Relaxed structures from a DFT study of the aqueous cleavage of the Ge-O bond of GeCl(OH)2-OGeH3 (a cluster model of GeO2) by OH⁻; 3 further explicit waters

They can include metastable forms and fragments. Learned potentials proposed many of the starting structures.

The reactants' complex (1 Cl, 2 Ge, 12 H and 7 O atoms, charge -1, singlet), relaxed in B3LYP-D4 in a continuum of water:
22
pbc="F F F"
O -1.002 -1.705 1.707
Ge -0.365 -1.602 0.042
O 1.273 -1.122 -0.129
Cl -0.708 -3.644 -0.723
O -1.528 -0.566 -0.842
Ge -1.611 -0.253 -2.641
O 1.531 1.404 -0.911
O 2.355 -0.224 2.124
O -0.181 0.685 2.799
O -0.873 1.932 0.388
H -0.766 -0.872 2.196
H 1.982 -0.586 1.264
H -0.21 -0.487 -3.227
H -2.647 -1.236 -3.208
H -2.064 1.208 -2.749
H 1.44 0.433 -0.672
H 0.003 1.9 -0.067
H 2.973 0.472 1.857
H -0.431 1.21 2.002
H 0.768 0.461 2.649
H 1.384 1.442 -1.868
H -1.324 1.15 0.007

The products' complex (1 Cl, 2 Ge, 12 H and 7 O atoms, charge -1, singlet), relaxed in B3LYP-D4 in a continuum of water:
22
pbc="F F F"
O -0.771 1.866 -0.77
Ge 0.951 1.499 -0.247
O 1.651 3.018 -0.907
Cl 3.351 1.209 0.788
O -0.996 -0.96 1.901
Ge 0.119 -2.378 1.623
O -2.49 -0.228 -0.312
O -0.892 -1.256 -2.287
O 0.44 1.374 1.482
O 1.292 -0.014 -1.129
H -0.815 2.076 -1.715
H 2.597 3.046 -0.682
H 1.543 -1.931 1.984
H 0.004 -2.795 0.148
H -0.411 -3.473 2.561
H -1.97 0.6 -0.457
H -1.566 -0.975 -1.617
H -2.073 -0.601 0.501
H 1.241 1.26 2.022
H -0.502 -0.112 1.798
H 0.481 -0.374 -1.568
H -1.181 -0.85 -3.118

An intermediate (1 Cl, 2 Ge, 12 H and 7 O atoms, charge -1, singlet), relaxed in B3LYP-D4 in a continuum of water:
22
pbc="F F F"
O 1.287 -0.172 1.171
Ge 0.877 -0.925 -0.427
O 2.152 -1.055 -1.695
Cl 1.811 -3.036 0.526
O 0.166 0.62 -1.109
Ge 1.086 1.999 -1.84
O -1.879 -2.105 1.966
O -2.18 1.37 -0.01
O -1.109 0.58 2.439
O -0.673 -1.847 -0.587
H 1.721 -0.834 1.734
H 2.707 -1.832 -1.52
H 1.365 1.665 -3.315
H 2.39 2.198 -1.048
H 0.143 3.205 -1.702
H -1.683 -1.186 2.254
H -2.266 2.324 -0.157
H -1.327 1.117 -0.455
H -1.579 0.947 1.655
H -0.217 0.374 2.082
H -1.477 -2.138 1.072
H -1.313 -1.269 -1.035

An intermediate (1 Cl, 2 Ge, 12 H and 7 O atoms, charge -1, singlet), relaxed in B3LYP-D4 in a continuum of water:
22
pbc="F F F"
O 0.833 2.433 -0.575
Ge 0.465 1.218 0.714
O 1.867 0.269 1.359
Cl 0.927 2.952 2.404
O 0.443 -0.09 -0.82
Ge 1.393 -0.021 -2.407
O -1.146 0.862 1.21
O -1.486 -1.525 2.186
O -2.812 0.306 -0.781
O -0.28 -2.479 -0.023
H 1.056 3.281 -0.16
H 2.203 0.709 2.156
H 2.806 0.444 -2.046
H 0.633 0.961 -3.301
H 1.341 -1.468 -2.914
H -1.335 -0.572 1.868
H -0.941 -1.621 2.982
H -0.962 -2.862 -0.596
H -2.256 -0.061 -1.483
H -2.162 0.521 -0.045
H -0.75 -2.236 0.821
H 0.162 -1.022 -0.55
